Relaxed structures: Fd-3m Si(110) on F-43m ZnSe(100)

3 cells of Si(110) on 4 of ZnSe(100), with [001] along [001]; the film is strained by +3.9% and −2.0% in the plane and −0.9% along its normal. The learned potential PET-MAD placed the film on the substrate, for up to three pairs of terminations. DFT then relaxed up to 6 Å on each side of the interface, with the rest of the substrate held and the rest of the film rigid, and the same atoms of each slab alone.

The interface (H6Se28Si72Zn28), relaxed in r2SCAN+rVV10:
134
Lattice="3.9914 3.9914 0 -7.9828 7.9828 0 0 0 57.6" pbc="T T F"
Se -0.01 1.993 7.195
Se -4.001 5.985 7.195
Zn -0.003 0.492 8.921
Zn 0 3.499 8.918
Zn -3.995 4.484 8.921
Zn -3.992 7.491 8.918
Se -1.997 3.993 10.239
Se 1.991 3.994 10.242
Se -5.989 7.984 10.239
Se -2.001 7.985 10.242
Zn -1.974 5.989 11.668
Zn 1.976 5.99 11.67
Zn -5.965 9.981 11.668
Zn -2.016 9.982 11.67
Se 0 1.996 13.075
Se -3.991 5.987 13.075
Se 0 5.987 13.075
Se -3.991 9.979 13.075
Zn 0 0 14.486
Zn -3.991 3.991 14.486
Zn 0 3.991 14.486
Zn -3.991 7.983 14.486
Se -1.996 3.991 15.897
Se 1.996 3.991 15.897
Se -5.987 7.983 15.897
Se -1.996 7.983 15.897
Zn -1.996 1.996 17.309
Zn 1.996 1.996 17.309
Zn -5.987 5.987 17.309
Zn -1.996 5.987 17.309
Se 0 1.996 18.72
Se -3.991 5.987 18.72
Se 0 5.987 18.72
Se -3.991 9.979 18.72
Zn 0 0 20.131
Zn -3.991 3.991 20.131
Zn 0 3.991 20.131
Zn -3.991 7.983 20.131
Se 1.997 3.907 21.523
Se -1.99 4.083 21.506
Se -5.97 7.894 21.551
Se -2.019 8.044 21.57
Zn -1.997 2.011 22.743
Zn -2.029 6.064 22.978
Zn -5.79 9.859 22.952
Zn -2.095 9.975 23.128
Se 0.019 1.847 24.097
Se 0.091 6.212 24.246
Se -3.997 5.94 24.45
Se -4.056 10.011 24.637
Zn -0.069 4.019 25.003
Zn 3.347 4.453 26.021
Zn -3.995 7.841 25.971
Zn -3.808 4.087 26.059
Se -1.445 3.685 26.853
Se -6.369 8.093 27.031
Si 1.943 4.429 28.007
Si -2.942 7.8 28.119
Si -0.67 7.383 28.151
Si -0.319 5.05 28.331
Si -5.674 10.08 28.445
Si -3.286 10.117 28.498
Si -1.038 1.568 30.021
Si -3.632 4.358 30.067
Si -3.944 6.731 30.074
Si -1.304 3.959 30.167
Si 1.283 1.29 30.352
Si -6.266 6.999 30.374
Si 2.004 4.686 32.039
Si -0.624 7.344 32.022
Si 2.333 2.369 32.138
Si -0.332 4.976 32.076
Si -2.969 7.607 32.055
Si -3.332 9.918 32.151
Si -0.989 1.655 33.988
Si -1.317 3.989 33.988
Si -3.65 4.316 33.988
Si -3.978 6.65 33.988
Si -6.311 6.976 33.988
Si -6.639 9.311 33.988
Si 2.009 4.654 35.892
Si -0.323 4.981 35.892
Si -0.652 7.315 35.892
Si -2.984 7.642 35.892
Si -3.313 9.976 35.892
Si -5.645 10.303 35.892
Si -0.989 1.655 37.796
Si -1.317 3.989 37.796
Si -3.65 4.316 37.796
Si -3.978 6.65 37.796
Si -6.311 6.976 37.796
Si -6.639 9.311 37.796
Si 2.009 4.654 39.7
Si -0.323 4.981 39.7
Si -0.652 7.315 39.7
Si -2.984 7.642 39.7
Si -3.313 9.976 39.7
Si -5.645 10.303 39.7
Si -0.989 1.655 41.603
Si -1.317 3.989 41.604
Si -3.65 4.316 41.603
Si -3.978 6.65 41.604
Si -6.311 6.976 41.603
Si -6.639 9.311 41.604
Si 2.009 4.654 43.508
Si -0.323 4.981 43.507
Si -0.652 7.315 43.508
Si -2.984 7.642 43.507
Si -3.313 9.976 43.508
Si -5.645 10.303 43.507
Si -0.988 1.657 45.403
Si -1.317 3.987 45.404
Si -3.648 4.318 45.403
Si -3.978 6.648 45.404
Si -6.309 6.979 45.403
Si -6.639 9.309 45.404
Si 2.008 4.649 47.297
Si -0.317 4.985 47.297
Si -0.653 7.31 47.297
Si -2.978 7.646 47.297
Si -3.314 9.971 47.297
Si -5.639 10.307 47.297
Si -0.97 1.67 49.159
Si -1.328 3.974 49.159
Si -3.631 4.331 49.159
Si -3.99 6.635 49.159
Si -6.292 6.992 49.159
Si -6.65 9.296 49.159
H -0.756 4.548 50.414
H 2.446 5.091 50.416
H -3.417 7.209 50.414
H -0.215 7.752 50.416
H -6.078 9.87 50.414
H -2.876 10.413 50.416

The strained slab of Fd-3m Si(110) alone (H6Si72), relaxed in r2SCAN+rVV10:
78
Lattice="3.9914 3.9914 0 -7.9828 7.9828 0 0 0 35.84" pbc="T T F"
Si 2.073 4.713 6.798
Si -0.588 7.374 6.797
Si -3.249 10.035 6.798
Si -0.07 5.231 7.473
Si -2.731 7.892 7.473
Si -5.392 10.553 7.473
Si -1.015 1.623 8.795
Si -1.374 3.926 8.838
Si -3.676 4.284 8.795
Si -4.035 6.587 8.838
Si -6.337 6.945 8.795
Si -6.695 9.248 8.838
Si 2.012 4.65 10.718
Si -0.319 4.98 10.72
Si -0.648 7.311 10.718
Si -2.98 7.641 10.72
Si -3.309 9.972 10.718
Si -5.641 10.302 10.72
Si -0.991 1.646 12.628
Si -1.319 3.98 12.628
Si -3.652 4.307 12.628
Si -3.98 6.641 12.628
Si -6.313 6.968 12.628
Si -6.641 9.302 12.628
Si 2.007 4.645 14.532
Si -0.325 4.972 14.532
Si -0.654 7.306 14.532
Si -2.986 7.633 14.532
Si -3.315 9.967 14.532
Si -5.647 10.294 14.532
Si -0.991 1.646 16.436
Si -1.319 3.98 16.436
Si -3.652 4.307 16.436
Si -3.98 6.641 16.436
Si -6.313 6.968 16.436
Si -6.641 9.302 16.436
Si 2.007 4.645 18.34
Si -0.325 4.972 18.339
Si -0.654 7.306 18.34
Si -2.986 7.633 18.339
Si -3.315 9.967 18.34
Si -5.647 10.294 18.339
Si -0.991 1.646 20.243
Si -1.319 3.98 20.243
Si -3.652 4.307 20.243
Si -3.98 6.641 20.243
Si -6.313 6.968 20.243
Si -6.641 9.302 20.243
Si 2.007 4.645 22.147
Si -0.325 4.972 22.147
Si -0.654 7.306 22.147
Si -2.986 7.633 22.147
Si -3.315 9.967 22.147
Si -5.647 10.294 22.147
Si -0.99 1.648 24.043
Si -1.319 3.978 24.044
Si -3.651 4.309 24.043
Si -3.98 6.639 24.044
Si -6.312 6.97 24.043
Si -6.641 9.3 24.044
Si 2.006 4.641 25.937
Si -0.319 4.976 25.937
Si -0.655 7.301 25.937
Si -2.98 7.638 25.937
Si -3.316 9.963 25.937
Si -5.641 10.298 25.937
Si -0.972 1.661 27.799
Si -1.331 3.965 27.799
Si -3.633 4.322 27.799
Si -3.992 6.626 27.799
Si -6.294 6.983 27.799
Si -6.652 9.287 27.799
H -0.758 4.539 29.054
H 2.444 5.082 29.056
H -3.419 7.2 29.054
H -0.217 7.743 29.056
H -6.08 9.861 29.054
H -2.878 10.404 29.056

The interface (H6Se28Si72Zn28), relaxed in r2SCAN+rVV10:
134
Lattice="3.9914 3.9914 0 -7.9828 7.9828 0 0 0 56" pbc="T T F"
Zn 1.99 2.002 7.14
Zn -2.001 5.994 7.14
Se -0.246 1.996 7.264
Se -4.238 5.988 7.264
Se 0.238 5.988 7.259
Se -3.754 9.979 7.259
Zn -0.005 3.993 8.726
Zn 3.988 3.991 8.726
Zn -3.996 7.985 8.726
Zn -0.004 7.982 8.726
Se -2 4.002 10.155
Se 1.991 3.98 10.155
Se -5.991 7.994 10.155
Se -2.001 7.972 10.155
Zn -1.996 1.996 11.567
Zn 1.996 1.996 11.567
Zn -5.987 5.987 11.567
Zn -1.996 5.987 11.567
Se 0 1.996 12.978
Se -3.991 5.987 12.978
Se 0 5.987 12.978
Se -3.991 9.979 12.978
Zn 0 0 14.389
Zn -3.991 3.991 14.389
Zn 0 3.991 14.389
Zn -3.991 7.983 14.389
Se -1.996 3.991 15.8
Se 1.996 3.991 15.8
Se -5.987 7.983 15.8
Se -1.996 7.983 15.8
Zn -1.996 1.996 17.211
Zn 1.996 1.996 17.211
Zn -5.987 5.987 17.211
Zn -1.996 5.987 17.211
Se 0 1.996 18.623
Se -3.991 5.987 18.623
Se 0 5.987 18.623
Se -3.991 9.979 18.623
Zn -0.059 4.007 20.046
Zn -7.911 7.979 20.001
Zn -3.926 7.971 20.026
Zn -0.012 7.988 20.066
Se 2.027 4.156 21.332
Se -5.916 7.777 21.408
Se -2.043 4.047 21.52
Se -1.996 7.915 21.52
Zn 1.732 1.999 22.199
Zn 1.877 6.051 22.98
Zn -2.109 5.965 23.07
Zn -1.995 9.778 23.069
Se 0.121 1.982 23.856
Se -0.103 6.021 24.465
Se -4.084 6.312 24.499
Se -3.894 9.926 24.579
Zn -5.973 8.807 25.127
Zn 0.376 3.751 25.53
Si -4.558 5.323 26.58
Si 0.149 7.085 26.668
Si -1.527 2.812 26.797
Si 2.405 4.428 26.755
Si -2.875 9.829 26.755
Si -7.219 8.107 26.944
Si -1.097 6.071 28.506
Si -3.464 6.374 28.483
Si -3.868 8.69 28.572
Si 1.568 3.498 28.747
Si -0.769 3.757 28.77
Si -6.17 9.139 28.751
Si -4.436 5.428 30.48
Si -0.167 7.083 30.493
Si -2.796 9.713 30.488
Si -1.824 2.779 30.603
Si 2.552 4.454 30.618
Si -7.113 8.065 30.596
Si 1.533 3.432 32.456
Si -0.799 3.759 32.455
Si -1.128 6.093 32.456
Si -3.46 6.42 32.455
Si -3.789 8.754 32.456
Si -6.121 9.08 32.455
Si -1.793 2.767 34.359
Si 2.527 4.424 34.359
Si -4.454 5.428 34.359
Si -0.134 7.085 34.359
Si -7.115 8.089 34.359
Si -2.795 9.746 34.359
Si 1.533 3.432 36.263
Si -0.799 3.759 36.263
Si -1.128 6.093 36.263
Si -3.46 6.42 36.263
Si -3.789 8.754 36.263
Si -6.121 9.08 36.263
Si -1.793 2.767 38.167
Si 2.527 4.424 38.167
Si -4.454 5.428 38.167
Si -0.134 7.085 38.167
Si -7.115 8.089 38.167
Si -2.795 9.746 38.167
Si 1.533 3.432 40.071
Si -0.799 3.759 40.071
Si -1.128 6.093 40.071
Si -3.46 6.42 40.071
Si -3.789 8.754 40.071
Si -6.121 9.08 40.071
Si -1.793 2.767 41.975
Si 2.527 4.424 41.975
Si -4.454 5.428 41.975
Si -0.134 7.085 41.975
Si -7.115 8.089 41.975
Si -2.795 9.746 41.975
Si 1.533 3.43 43.872
Si -0.798 3.761 43.87
Si -1.128 6.091 43.872
Si -3.459 6.422 43.87
Si -3.789 8.752 43.872
Si -6.12 9.083 43.87
Si -1.794 2.762 45.764
Si 2.533 4.428 45.764
Si -4.455 5.423 45.764
Si -0.128 7.09 45.764
Si -7.116 8.084 45.764
Si -2.789 9.75 45.764
Si 1.522 3.417 47.626
Si -0.781 3.774 47.627
Si -1.139 6.078 47.626
Si -3.442 6.435 47.627
Si -3.8 8.739 47.626
Si -6.103 9.096 47.627
H -1.356 3.203 48.884
H 2.094 3.991 48.882
H -4.017 5.864 48.884
H -0.567 6.652 48.882
H -6.678 8.525 48.884
H -3.228 9.313 48.882
